Relaxed structures from a DFT study of Cl substituting for Al at the (211) twin boundary in θ-CuAl2

They can include metastable forms and reference structures, such as a clean host or a free molecule. Learned potentials proposed many of the starting structures, and made any amorphous part.

A periodic cell (Al95ClCu48), relaxed in r2SCAN with the first 24 atoms held:
144
Lattice="6.8402 -4.8015 0 1.689 9.603 0 0 0 28.1067" pbc="T T T"
Cu 1.464 2.077 0.713
Cu 2.308 6.878 0.713
Al 4.456 -0.753 1.02
Al 5.3 4.048 1.02
Al 5.98 -3.622 1.318
Al 6.825 1.18 1.318
Al 1.536 -0.371 1.495
Al 2.381 4.43 1.495
Al 3.8 1.877 1.702
Al 4.644 6.678 1.702
Cu 6.787 -1.255 1.821
Cu 7.631 3.546 1.821
Cu 1.587 2.341 26.371
Cu 2.431 7.142 26.371
Al 5.429 0.671 26.752
Al 6.273 5.473 26.752
Al 0.71 0.084 27.033
Al 1.554 4.885 27.033
Al 2.979 -1.721 27.088
Al 3.823 3.08 27.088
Al 6.177 -1.979 27.387
Al 7.022 2.823 27.387
Cu 3.087 0.707 27.653
Cu 3.932 5.509 27.653
Cu 5.331 0.306 3.049
Cu 6.177 5.104 3.052
Al 1.463 2.068 3.263
Al 2.308 6.868 3.263
Al 5.318 -2.177 3.7
Al 3.016 -0.554 3.666
Al 6.157 2.622 3.701
Al 3.857 4.25 3.668
Al 7.643 -0.077 3.995
Al 8.49 4.726 3.99
Cu 3.812 1.777 4.231
Cu 4.659 6.576 4.224
Cu 2.317 3.243 5.398
Cu 3.157 8.043 5.388
Al 5.321 0.253 5.598
Al 6.164 5.059 5.601
Al 6.823 -2.393 5.912
Al 7.667 2.402 5.902
Al 2.338 0.772 6.055
Al 3.182 5.582 6.052
Al 3.826 -1.863 6.321
Al 4.674 2.934 6.327
Cu 7.671 -0.069 6.539
Cu 8.515 4.734 6.535
Cu 5.334 -3.386 7.694
Cu 6.178 1.41 7.7
Al 2.329 3.201 7.947
Al 3.172 8.008 7.939
Al 6.166 -1.063 8.332
Al 3.839 0.563 8.277
Al 7.011 3.74 8.313
Al 4.691 5.368 8.267
Al 0.84 1.06 8.671
Al 1.677 5.879 8.665
Cu 3.828 -1.908 8.862
Cu 4.674 2.897 8.861
Cu 2.339 -0.445 10.082
Cu 3.192 4.362 10.072
Al 5.365 -3.403 10.227
Al 6.163 1.403 10.235
Al 0.849 3.475 10.508
Al 1.696 8.327 10.524
Al 3.238 1.873 10.712
Al 4.089 6.708 10.71
Al 5.576 4.079 10.943
Al 4.662 -0.734 10.983
Cu 0.844 1.015 11.243
Cu 1.678 5.84 11.197
Cu 6.138 -2.249 12.297
Cu 7.036 2.643 12.284
Al 3.44 4.568 12.529
Al 2.285 -0.619 12.649
Al 6.805 0.146 12.731
Al 4.746 1.829 13.016
Al 5.613 6.579 13.062
Al 8.065 4.903 13.181
Al 2.36 6.837 13.347
Cl 2.029 3.054 13.531
Cu 4.601 -0.659 13.599
Cu 5.567 4.148 13.622
Cu 6.03 -2.308 14.784
Cu 7.054 2.604 14.753
Al 4.059 5.546 15.111
Al 3.24 0.722 15.172
Al 6.099 0.264 15.478
Al 2.514 8.286 15.501
Al 6.919 5.029 15.648
Al 1.418 3.455 15.68
Al 3.819 -1.916 15.814
Al 4.737 2.901 15.765
Cu 1.682 5.921 15.905
Cu 0.788 1.082 15.964
Cu 3.162 4.409 17.115
Cu 2.325 -0.39 17.187
Al 7.031 2.624 17.336
Al 6.142 -2.181 17.358
Al 4.676 0.479 17.727
Al 2.361 2.066 17.804
Al 5.459 5.302 17.803
Al 3.169 6.879 17.821
Al 7.673 -0.017 18.116
Al 1.681 9.561 18.128
Cu 4.692 2.961 18.32
Cu 3.843 -1.837 18.364
Cu 5.361 -3.295 19.513
Cu 6.2 1.512 19.488
Al 2.367 -0.283 19.721
Al 3.201 4.515 19.676
Al 0.864 2.371 20.019
Al 1.701 7.175 20.03
Al 5.349 -0.817 20.14
Al 6.194 3.977 20.14
Al 3.857 1.838 20.442
Al 4.695 6.623 20.459
Cu 0.861 4.847 20.648
Cu 0.02 0.048 20.659
Cu 2.375 3.394 21.807
Cu 3.212 8.188 21.82
Al 5.382 -3.187 22.047
Al 6.225 1.619 22.034
Al 3.874 -0.533 22.379
Al 1.549 1.067 22.431
Al 4.722 4.268 22.378
Al 2.391 5.863 22.43
Al 6.872 -1.048 22.779
Al 7.709 3.748 22.783
Cu 3.887 1.941 22.981
Cu 4.733 6.738 22.99
Cu 5.383 0.507 24.179
Cu 6.23 5.307 24.183
Al 2.406 3.486 24.33
Al 3.248 8.291 24.333
Al 6.882 -3.408 24.62
Al 7.721 1.395 24.622
Al 4.516 -1.818 24.828
Al 5.357 2.983 24.825
Al 3.059 0.785 25.104
Al 3.901 5.581 25.104
Cu 6.899 -0.923 25.316
Cu 7.743 3.878 25.321

A periodic cell (Al95ClCu48), relaxed in r2SCAN with the first 24 atoms held:
144
Lattice="6.8402 -4.8015 0 1.689 9.603 0 0 0 28.1067" pbc="T T T"
Cu 1.464 2.077 0.713
Cu 2.308 6.878 0.713
Al 4.456 -0.753 1.02
Al 5.3 4.048 1.02
Al 5.98 -3.622 1.318
Al 6.825 1.18 1.318
Al 1.536 -0.371 1.495
Al 2.381 4.43 1.495
Al 3.8 1.877 1.702
Al 4.644 6.678 1.702
Cu 6.787 -1.255 1.821
Cu 7.631 3.546 1.821
Cu 1.587 2.341 26.371
Cu 2.431 7.142 26.371
Al 5.429 0.671 26.752
Al 6.273 5.473 26.752
Al 0.71 0.084 27.033
Al 1.554 4.885 27.033
Al 2.979 -1.721 27.088
Al 3.823 3.08 27.088
Al 6.177 -1.979 27.387
Al 7.022 2.823 27.387
Cu 3.087 0.707 27.653
Cu 3.932 5.509 27.653
Cu 5.317 0.287 3.048
Cu 6.164 5.085 3.054
Al 1.443 2.039 3.252
Al 2.291 6.84 3.258
Al 5.298 -2.199 3.696
Al 2.996 -0.593 3.672
Al 6.142 2.6 3.702
Al 3.84 4.21 3.668
Al 7.621 -0.104 3.995
Al 8.47 4.699 4
Cu 3.786 1.735 4.228
Cu 4.638 6.541 4.228
Cu 2.271 3.184 5.383
Cu 3.123 7.995 5.385
Al 5.268 0.186 5.588
Al 6.118 4.995 5.602
Al 6.772 -2.468 5.922
Al 7.63 2.335 5.922
Al 3.12 5.525 6.025
Al 2.294 0.72 6.058
Al 3.782 -1.934 6.346
Al 4.621 2.873 6.329
Cu 7.605 -0.145 6.527
Cu 8.465 4.665 6.544
Cu 5.269 -3.485 7.718
Cu 6.099 1.324 7.686
Al 2.253 3.098 7.92
Al 3.116 7.911 7.93
Al 4.597 5.257 8.242
Al 6.086 -1.153 8.326
Al 3.765 0.447 8.29
Al 6.928 3.653 8.324
Al 1.609 5.787 8.626
Al 0.776 0.96 8.687
Cu 3.756 -2.039 8.896
Cu 4.602 2.799 8.87
Cu 3.078 4.239 10.02
Cu 2.264 -0.595 10.089
Al 6.091 1.275 10.208
Al 5.246 -3.589 10.263
Al 0.77 3.344 10.495
Al 1.593 8.185 10.505
Al 3.148 1.767 10.711
Al 3.944 6.513 10.715
Al 4.596 -0.868 11.003
Al 5.34 3.924 11.088
Cu 1.573 5.733 11.125
Cu 0.79 0.895 11.248
Cu 6.063 -2.423 12.337
Cu 6.943 2.393 12.327
Al 2.297 -0.676 12.65
Al 6.813 -0.091 12.76
Al 7.787 4.63 12.914
Al 4.666 1.649 12.953
Al 5.479 6.418 12.991
Al 2.422 6.768 13.281
Cl 2.42 3.75 13.442
Al 1.312 1.701 13.508
Cu 4.587 -0.803 13.598
Cu 5.518 4.033 13.67
Cu 6.249 -2.075 14.825
Cu 7.197 2.726 14.79
Al 3.298 0.721 15.099
Al 4.219 5.592 15.187
Al 2.68 8.434 15.351
Al 6.227 0.4 15.486
Al 1.601 3.626 15.65
Al 7.096 5.165 15.566
Al 3.964 -1.857 15.827
Al 4.819 2.899 15.8
Cu 1.862 6.086 15.924
Cu 0.964 1.258 15.966
Cu 2.438 -0.28 17.173
Cu 3.28 4.516 17.161
Al 7.153 2.745 17.346
Al 6.277 -2.025 17.385
Al 4.788 0.586 17.722
Al 2.475 2.182 17.831
Al 5.601 5.39 17.764
Al 3.293 7.014 17.804
Al 0.108 0.085 18.098
Al 0.956 4.918 18.119
Cu 4.806 3.058 18.332
Cu 3.946 -1.732 18.355
Cu 5.45 -3.2 19.495
Cu 6.296 1.605 19.505
Al 2.448 -0.206 19.717
Al 3.29 4.59 19.699
Al 0.948 2.456 20.023
Al 1.79 7.255 20.018
Al 5.434 -0.723 20.148
Al 6.279 4.071 20.149
Al 3.941 1.92 20.442
Al 4.772 6.712 20.439
Cu 0.097 0.129 20.646
Cu 0.944 4.929 20.656
Cu 2.437 3.458 21.818
Cu 3.274 8.258 21.817
Al 5.438 -3.123 22.041
Al 6.287 1.679 22.051
Al 3.927 -0.484 22.373
Al 1.6 1.132 22.431
Al 4.774 4.318 22.372
Al 2.445 5.933 22.436
Al 6.926 -0.991 22.775
Al 7.767 3.813 22.773
Cu 3.935 1.988 22.983
Cu 4.78 6.787 22.978
Cu 5.413 0.54 24.18
Cu 6.26 5.346 24.18
Al 2.432 3.509 24.345
Al 3.276 8.31 24.341
Al 6.905 -3.386 24.61
Al 7.746 1.415 24.614
Al 4.535 -1.785 24.835
Al 5.382 3.018 24.833
Al 3.08 0.812 25.096
Al 3.926 5.611 25.096
Cu 6.915 -0.906 25.317
Cu 7.76 3.898 25.317

A periodic cell (Al95ClCu48), relaxed in r2SCAN with the first 24 atoms held:
144
Lattice="6.8402 -4.8015 0 1.689 9.603 0 0 0 28.1067" pbc="T T T"
Cu 1.464 2.077 0.713
Cu 2.308 6.878 0.713
Al 4.456 -0.753 1.02
Al 5.3 4.048 1.02
Al 5.98 -3.622 1.318
Al 6.825 1.18 1.318
Al 1.536 -0.371 1.495
Al 2.381 4.43 1.495
Al 3.8 1.877 1.702
Al 4.644 6.678 1.702
Cu 6.787 -1.255 1.821
Cu 7.631 3.546 1.821
Cu 1.587 2.341 26.371
Cu 2.431 7.142 26.371
Al 5.429 0.671 26.752
Al 6.273 5.473 26.752
Al 0.71 0.084 27.033
Al 1.554 4.885 27.033
Al 2.979 -1.721 27.088
Al 3.823 3.08 27.088
Al 6.177 -1.979 27.387
Al 7.022 2.823 27.387
Cu 3.087 0.707 27.653
Cu 3.932 5.509 27.653
Cu 5.328 0.297 3.053
Cu 6.172 5.1 3.053
Al 1.459 2.056 3.259
Al 2.304 6.859 3.261
Al 5.313 -2.186 3.704
Al 3.008 -0.566 3.669
Al 6.155 2.615 3.702
Al 3.853 4.237 3.67
Al 7.64 -0.085 3.997
Al 8.482 4.717 3.997
Cu 3.807 1.763 4.231
Cu 4.654 6.566 4.232
Cu 2.302 3.222 5.39
Cu 3.144 8.029 5.391
Al 5.307 0.234 5.6
Al 6.149 5.036 5.606
Al 6.81 -2.415 5.92
Al 7.655 2.384 5.915
Al 3.159 5.561 6.045
Al 2.322 0.759 6.058
Al 3.812 -1.883 6.332
Al 4.657 2.917 6.332
Cu 7.654 -0.095 6.545
Cu 8.5 4.716 6.543
Cu 5.32 -3.414 7.714
Cu 6.153 1.384 7.698
Al 2.305 3.168 7.943
Al 3.154 7.981 7.939
Al 6.148 -1.087 8.347
Al 3.813 0.532 8.285
Al 6.991 3.71 8.322
Al 4.658 5.332 8.259
Al 0.825 1.042 8.69
Al 1.664 5.843 8.658
Cu 3.803 -1.942 8.87
Cu 4.646 2.857 8.875
Cu 2.315 -0.479 10.086
Cu 3.166 4.311 10.079
Al 5.33 -3.437 10.24
Al 6.134 1.325 10.223
Al 0.811 3.444 10.542
Al 1.677 8.257 10.515
Al 4.054 6.67 10.697
Al 3.197 1.843 10.765
Al 5.582 4.024 10.922
Al 4.634 -0.774 11.007
Cu 1.655 5.793 11.186
Cu 0.841 0.996 11.272
Cu 6.094 -2.301 12.32
Cu 6.952 2.492 12.279
Al 3.454 4.581 12.505
Al 2.341 -0.624 12.645
Al 6.822 0.071 12.817
Al 7.72 4.76 12.854
Al 4.65 1.764 13.055
Al 5.528 6.537 13.055
Al 2.39 6.92 13.283
Cu 4.64 -0.728 13.647
Al 1.235 1.614 13.613
Cu 5.504 4.064 13.656
Cl 1.886 3.748 14.014
Cu 6.024 -2.344 14.811
Cu 7.048 2.505 14.751
Al 3.205 0.694 15.143
Al 4.09 5.568 15.161
Al 2.519 8.296 15.485
Al 6.076 0.258 15.59
Al 6.963 4.961 15.589
Al 3.824 -1.896 15.823
Al 4.708 2.893 15.789
Cu 0.797 1.091 15.983
Cu 1.729 5.978 15.999
Cu 2.336 -0.357 17.195
Cu 3.224 4.464 17.166
Al 6.193 -2.149 17.323
Al 7.036 2.646 17.342
Al 2.329 2.18 17.692
Al 4.651 0.518 17.8
Al 5.533 5.322 17.786
Al 3.219 6.913 17.844
Al 0.892 4.781 18.069
Al 1.699 9.575 18.129
Cu 4.709 2.992 18.339
Cu 3.877 -1.808 18.357
Cu 5.397 -3.263 19.495
Cu 6.239 1.529 19.478
Al 2.385 -0.259 19.714
Al 3.243 4.548 19.7
Al 0.912 2.389 19.989
Al 1.722 7.199 20.041
Al 5.399 -0.802 20.139
Al 6.229 4.001 20.141
Al 3.882 1.854 20.434
Al 4.732 6.665 20.458
Cu 0.894 4.865 20.637
Cu 0.047 0.08 20.663
Cu 2.396 3.408 21.803
Cu 3.232 8.211 21.822
Al 5.4 -3.161 22.041
Al 6.245 1.625 22.027
Al 3.894 -0.52 22.368
Al 1.564 1.089 22.432
Al 4.735 4.284 22.367
Al 2.408 5.881 22.432
Al 6.891 -1.029 22.773
Al 7.72 3.762 22.772
Cu 3.906 1.949 22.976
Cu 4.748 6.756 22.987
Cu 5.394 0.517 24.177
Cu 6.236 5.317 24.178
Al 2.412 3.492 24.327
Al 3.256 8.293 24.335
Al 6.884 -3.399 24.621
Al 7.732 1.398 24.618
Al 4.522 -1.809 24.826
Al 5.365 2.993 24.823
Al 3.066 0.794 25.1
Al 3.907 5.589 25.1
Cu 6.901 -0.918 25.317
Cu 7.747 3.884 25.315

A periodic cell (Al95ClCu48), relaxed in r2SCAN with the first 24 atoms held:
144
Lattice="6.8402 -4.8015 0 1.689 9.603 0 0 0 28.1067" pbc="T T T"
Cu 1.464 2.077 0.713
Cu 2.308 6.878 0.713
Al 4.456 -0.753 1.02
Al 5.3 4.048 1.02
Al 5.98 -3.622 1.318
Al 6.825 1.18 1.318
Al 1.536 -0.371 1.495
Al 2.381 4.43 1.495
Al 3.8 1.877 1.702
Al 4.644 6.678 1.702
Cu 6.787 -1.255 1.821
Cu 7.631 3.546 1.821
Cu 1.587 2.341 26.371
Cu 2.431 7.142 26.371
Al 5.429 0.671 26.752
Al 6.273 5.473 26.752
Al 0.71 0.084 27.033
Al 1.554 4.885 27.033
Al 2.979 -1.721 27.088
Al 3.823 3.08 27.088
Al 6.177 -1.979 27.387
Al 7.022 2.823 27.387
Cu 3.087 0.707 27.653
Cu 3.932 5.509 27.653
Cu 6.16 5.092 3.05
Cu 5.317 0.29 3.051
Al 1.445 2.043 3.255
Al 2.288 6.846 3.256
Al 5.296 -2.195 3.699
Al 2.995 -0.582 3.67
Al 6.141 2.607 3.698
Al 3.839 4.218 3.671
Al 7.623 -0.094 3.998
Al 8.464 4.709 3.999
Cu 3.79 1.747 4.23
Cu 4.633 6.55 4.229
Cu 2.27 3.204 5.385
Cu 3.114 8.006 5.385
Al 5.275 0.211 5.599
Al 6.114 5.01 5.595
Al 6.773 -2.448 5.915
Al 7.618 2.353 5.919
Al 2.275 0.738 6.035
Al 3.119 5.539 6.035
Al 3.776 -1.907 6.329
Al 4.622 2.894 6.334
Cu 7.611 -0.122 6.541
Cu 8.451 4.677 6.541
Cu 5.261 -3.455 7.709
Cu 6.11 1.348 7.716
Al 2.258 3.133 7.932
Al 3.087 7.922 7.928
Al 6.092 -1.128 8.322
Al 3.757 0.493 8.256
Al 6.934 3.675 8.332
Al 4.596 5.288 8.257
Al 0.767 1.002 8.652
Al 1.613 5.797 8.68
Cu 3.748 -1.986 8.864
Cu 4.594 2.827 8.873
Cu 2.242 -0.537 10.039
Cu 3.104 4.266 10.081
Al 5.244 -3.508 10.237
Al 6.089 1.317 10.234
Al 0.774 3.378 10.509
Al 1.599 8.193 10.535
Al 3.097 1.791 10.69
Al 3.945 6.591 10.677
Al 4.559 -0.819 10.97
Al 5.438 3.992 11.013
Cu 0.739 0.906 11.198
Cu 1.593 5.705 11.241
Cu 6.07 -2.342 12.289
Cu 6.924 2.461 12.327
Al 2.222 -0.663 12.597
Al 6.722 -0.02 12.721
Al 3.089 4.13 12.654
Al 4.614 1.688 12.907
Al 5.49 6.45 12.918
Al 7.8 4.746 12.954
Al 1.47 1.925 13.298
Al 2.401 6.812 13.273
Cu 4.486 -0.818 13.515
Cu 5.454 4.029 13.582
Cu 6.14 -2.284 14.718
Cu 7.269 2.925 14.772
Cl 7.033 0.1 15.05
Al 3.334 0.733 15.06
Al 4.138 5.519 15.053
Al 2.163 3.459 15.268
Al 2.745 8.491 15.29
Al 7.097 5.18 15.651
Al 3.918 -1.915 15.761
Al 4.894 2.902 15.781
Cu 1.009 1.308 15.906
Cu 1.936 6.207 15.972
Cu 2.459 -0.256 17.139
Cu 3.291 4.528 17.152
Al 6.31 -2.077 17.378
Al 7.199 2.803 17.384
Al 4.797 0.582 17.736
Al 2.424 2.231 17.813
Al 5.589 5.395 17.783
Al 3.324 7.036 17.827
Al 0.148 0.116 18.116
Al 0.984 4.861 18.151
Cu 3.972 -1.723 18.32
Cu 4.799 3.046 18.311
Cu 5.45 -3.202 19.505
Cu 6.309 1.597 19.483
Al 2.463 -0.207 19.704
Al 3.305 4.588 19.717
Al 0.945 2.456 20.031
Al 1.801 7.255 20.022
Al 6.299 4.065 20.127
Al 5.448 -0.734 20.155
Al 3.946 1.909 20.43
Al 4.788 6.72 20.432
Cu 0.108 0.125 20.66
Cu 0.95 4.934 20.669
Cu 2.445 3.448 21.821
Cu 3.287 8.254 21.816
Al 5.443 -3.126 22.044
Al 6.289 1.673 22.046
Al 3.941 -0.491 22.369
Al 1.611 1.128 22.435
Al 4.785 4.303 22.357
Al 2.452 5.927 22.439
Al 6.93 -0.994 22.777
Al 7.77 3.805 22.774
Cu 3.945 1.975 22.979
Cu 4.781 6.782 22.977
Cu 5.418 0.536 24.186
Cu 6.258 5.339 24.173
Al 2.438 3.499 24.343
Al 3.277 8.302 24.346
Al 6.906 -3.391 24.61
Al 7.752 1.414 24.614
Al 4.543 -1.792 24.829
Al 5.387 3.013 24.826
Al 3.083 0.806 25.098
Al 3.924 5.613 25.094
Cu 6.918 -0.909 25.317
Cu 7.76 3.897 25.315

A periodic cell (Al95ClCu48), relaxed in r2SCAN with the first 24 atoms held:
144
Lattice="6.8402 -4.8015 0 1.689 9.603 0 0 0 28.1067" pbc="T T T"
Cu 1.464 2.077 0.713
Cu 2.308 6.878 0.713
Al 4.456 -0.753 1.02
Al 5.3 4.048 1.02
Al 5.98 -3.622 1.318
Al 6.825 1.18 1.318
Al 1.536 -0.371 1.495
Al 2.381 4.43 1.495
Al 3.8 1.877 1.702
Al 4.644 6.678 1.702
Cu 6.787 -1.255 1.821
Cu 7.631 3.546 1.821
Cu 1.587 2.341 26.371
Cu 2.431 7.142 26.371
Al 5.429 0.671 26.752
Al 6.273 5.473 26.752
Al 0.71 0.084 27.033
Al 1.554 4.885 27.033
Al 2.979 -1.721 27.088
Al 3.823 3.08 27.088
Al 6.177 -1.979 27.387
Al 7.022 2.823 27.387
Cu 3.087 0.707 27.653
Cu 3.932 5.509 27.653
Cu 5.328 0.281 3.056
Cu 6.17 5.082 3.052
Al 1.455 2.03 3.256
Al 2.297 6.836 3.257
Al 5.31 -2.208 3.703
Al 3.007 -0.605 3.667
Al 6.154 2.6 3.697
Al 3.849 4.199 3.673
Al 7.646 -0.121 3.999
Al 8.482 4.686 3.999
Cu 3.808 1.727 4.231
Cu 4.648 6.526 4.236
Cu 2.3 3.165 5.395
Cu 3.142 7.977 5.393
Al 5.298 0.178 5.593
Al 6.144 4.976 5.592
Al 6.803 -2.481 5.911
Al 7.653 2.321 5.906
Al 2.32 0.705 6.054
Al 3.158 5.5 6.056
Al 3.807 -1.939 6.328
Al 4.645 2.868 6.355
Cu 7.65 -0.165 6.537
Cu 8.492 4.646 6.545
Cu 5.299 -3.498 7.7
Cu 6.151 1.322 7.665
Al 3.121 7.899 7.948
Al 2.294 3.094 7.953
Al 6.125 -1.172 8.31
Al 3.823 0.438 8.281
Al 6.978 3.635 8.333
Al 4.63 5.225 8.295
Al 0.804 0.958 8.682
Al 1.673 5.751 8.667
Cu 3.754 -2.051 8.836
Cu 4.645 2.774 8.925
Cu 2.297 -0.573 10.101
Al 6.185 1.209 10.135
Al 5.316 -3.529 10.223
Cu 3.111 4.208 10.152
Al 1.603 8.157 10.547
Al 3.102 1.742 10.635
Al 0.765 3.366 10.562
Al 3.939 6.567 10.704
Al 4.659 -0.944 10.867
Al 5.474 4.077 10.996
Cu 0.786 0.878 11.282
Cu 1.56 5.708 11.264
Cu 6.055 -2.343 12.34
Cu 6.81 2.423 12.338
Cl 4.509 1.53 12.593
Al 2.162 -0.737 12.708
Al 3.1 4.269 12.723
Al 7.728 4.683 12.92
Al 5.472 6.58 12.948
Al 7.179 -0.22 13.115
Al 1.368 1.929 13.418
Al 2.226 6.806 13.381
Cu 4.544 -0.688 13.562
Cu 5.416 4.215 13.638
Cu 6.243 -1.895 14.815
Cu 7.07 2.863 14.799
Al 3.217 0.871 15.1
Al 4.077 5.673 15.107
Al 1.836 3.65 15.373
Al 2.542 8.527 15.391
Al 7.01 5.325 15.526
Al 6.172 0.529 15.563
Al 3.88 -1.751 15.763
Al 4.742 3.01 15.797
Cu 0.875 1.361 15.944
Cu 1.757 6.141 15.907
Cu 2.355 -0.204 17.149
Cu 3.216 4.612 17.161
Al 6.226 -1.936 17.356
Al 7.086 2.842 17.354
Al 5.551 5.457 17.734
Al 4.683 0.659 17.762
Al 2.382 2.277 17.799
Al 3.218 7.089 17.793
Al 0.045 0.179 18.089
Al 0.9 4.978 18.088
Cu 3.878 -1.676 18.317
Cu 4.734 3.132 18.32
Cu 5.395 -3.129 19.486
Cu 6.245 1.667 19.492
Al 2.382 -0.15 19.691
Al 3.236 4.653 19.702
Al 0.894 2.509 20.015
Al 1.736 7.308 20.019
Al 5.391 -0.667 20.127
Al 6.231 4.135 20.124
Al 3.895 1.97 20.428
Al 4.735 6.771 20.431
Cu 0.047 0.179 20.642
Cu 0.897 4.98 20.648
Cu 2.399 3.498 21.812
Cu 3.243 8.305 21.81
Al 5.402 -3.087 22.041
Al 6.25 1.716 22.042
Al 3.901 -0.457 22.368
Al 1.57 1.172 22.422
Al 4.747 4.345 22.364
Al 2.414 5.976 22.423
Al 6.894 -0.959 22.769
Al 7.739 3.843 22.769
Cu 3.909 2.012 22.973
Cu 4.751 6.814 22.972
Cu 5.399 0.562 24.177
Cu 6.241 5.363 24.178
Al 2.408 3.522 24.339
Al 3.252 8.323 24.339
Al 6.89 -3.376 24.614
Al 7.735 1.427 24.616
Al 4.527 -1.769 24.82
Al 5.371 3.033 24.823
Al 3.072 0.82 25.09
Al 3.912 5.623 25.088
Cu 6.903 -0.897 25.318
Cu 7.748 3.906 25.318

A periodic cell (Al95ClCu48), relaxed in r2SCAN with the first 24 atoms held:
144
Lattice="6.8402 -4.8015 0 1.689 9.603 0 0 0 28.1067" pbc="T T T"
Cu 1.464 2.077 0.713
Cu 2.308 6.878 0.713
Al 4.456 -0.753 1.02
Al 5.3 4.048 1.02
Al 5.98 -3.622 1.318
Al 6.825 1.18 1.318
Al 1.536 -0.371 1.495
Al 2.381 4.43 1.495
Al 3.8 1.877 1.702
Al 4.644 6.678 1.702
Cu 6.787 -1.255 1.821
Cu 7.631 3.546 1.821
Cu 1.587 2.341 26.371
Cu 2.431 7.142 26.371
Al 5.429 0.671 26.752
Al 6.273 5.473 26.752
Al 0.71 0.084 27.033
Al 1.554 4.885 27.033
Al 2.979 -1.721 27.088
Al 3.823 3.08 27.088
Al 6.177 -1.979 27.387
Al 7.022 2.823 27.387
Cu 3.087 0.707 27.653
Cu 3.932 5.509 27.653
Cu 6.161 5.082 3.05
Cu 5.316 0.278 3.053
Al 1.443 2.025 3.254
Al 2.285 6.828 3.25
Al 5.294 -2.208 3.698
Al 2.99 -0.607 3.669
Al 6.139 2.594 3.696
Al 3.839 4.192 3.671
Al 7.622 -0.116 4.003
Al 8.467 4.686 4
Cu 3.788 1.723 4.23
Cu 4.63 6.524 4.228
Cu 2.268 3.167 5.387
Cu 3.11 7.968 5.384
Al 5.267 0.17 5.595
Al 6.11 4.967 5.586
Al 6.771 -2.497 5.92
Al 7.614 2.302 5.916
Al 2.27 0.7 6.03
Al 3.117 5.501 6.035
Al 3.775 -1.953 6.332
Al 4.624 2.854 6.337
Cu 7.607 -0.173 6.546
Cu 8.447 4.624 6.538
Cu 5.254 -3.519 7.699
Cu 6.103 1.289 7.71
Al 2.246 3.062 7.931
Al 3.082 7.862 7.925
Al 6.092 -1.198 8.332
Al 3.757 0.416 8.252
Al 6.934 3.615 8.342
Al 4.592 5.22 8.255
Al 0.752 0.937 8.667
Al 1.61 5.732 8.68
Cu 3.741 -2.055 8.862
Cu 4.592 2.758 8.877
Cu 2.222 -0.617 10.033
Cu 3.082 4.185 10.07
Al 5.232 -3.589 10.231
Al 6.105 1.213 10.222
Al 0.727 3.306 10.549
Al 3.034 1.718 10.65
Al 1.582 8.088 10.551
Al 3.909 6.515 10.664
Al 4.574 -0.889 10.968
Al 5.427 3.897 11.009
Cu 0.734 0.825 11.232
Cu 1.574 5.603 11.253
Cu 6.043 -2.475 12.315
Cu 6.886 2.322 12.365
Al 2.197 -0.799 12.577
Al 3.039 4.008 12.648
Al 4.64 1.512 12.689
Al 7.764 4.605 12.905
Al 5.457 6.366 12.859
Al 6.867 -0.18 12.954
Al 2.304 6.685 13.346
Al 1.364 1.875 13.415
Cu 4.498 -0.935 13.458
Cu 5.419 3.987 13.547
Cu 6.241 -1.88 14.817
Cu 7.213 2.873 14.808
Cl 3.811 1.38 14.857
Al 4.09 5.478 14.991
Al 2.742 8.577 15.233
Al 1.752 3.72 15.364
Al 7.101 5.301 15.508
Al 3.866 -1.898 15.744
Al 6.415 0.502 15.695
Al 4.979 3.116 15.879
Cu 1.911 6.196 15.923
Cu 0.904 1.377 15.952
Cu 2.421 -0.196 17.123
Cu 3.288 4.564 17.134
Al 6.275 -1.925 17.361
Al 7.223 2.829 17.398
Al 5.612 5.455 17.734
Al 4.775 0.642 17.813
Al 2.43 2.267 17.802
Al 3.296 7.084 17.805
Al 0.131 0.208 18.09
Al 1.004 4.973 18.125
Cu 3.932 -1.675 18.291
Cu 4.805 3.112 18.332
Cu 5.438 -3.134 19.487
Cu 6.317 1.667 19.519
Al 2.43 -0.165 19.683
Al 3.297 4.639 19.694
Al 0.945 2.505 20.019
Al 1.801 7.304 20.031
Al 5.448 -0.68 20.139
Al 6.292 4.134 20.138
Al 3.938 1.955 20.425
Al 4.772 6.771 20.417
Cu 0.096 0.184 20.647
Cu 0.954 4.975 20.666
Cu 2.444 3.493 21.815
Cu 3.281 8.302 21.812
Al 5.432 -3.086 22.039
Al 6.291 1.711 22.055
Al 3.937 -0.462 22.36
Al 1.599 1.173 22.426
Al 4.788 4.341 22.369
Al 2.45 5.967 22.445
Al 6.93 -0.964 22.773
Al 7.772 3.852 22.771
Cu 3.94 2.006 22.969
Cu 4.779 6.814 22.971
Cu 5.413 0.558 24.178
Cu 6.259 5.365 24.181
Al 2.431 3.517 24.342
Al 3.272 8.323 24.342
Al 6.904 -3.375 24.613
Al 7.745 1.428 24.616
Al 4.539 -1.769 24.828
Al 5.384 3.034 24.826
Al 3.083 0.825 25.09
Al 3.926 5.628 25.086
Cu 6.914 -0.895 25.319
Cu 7.759 3.906 25.317
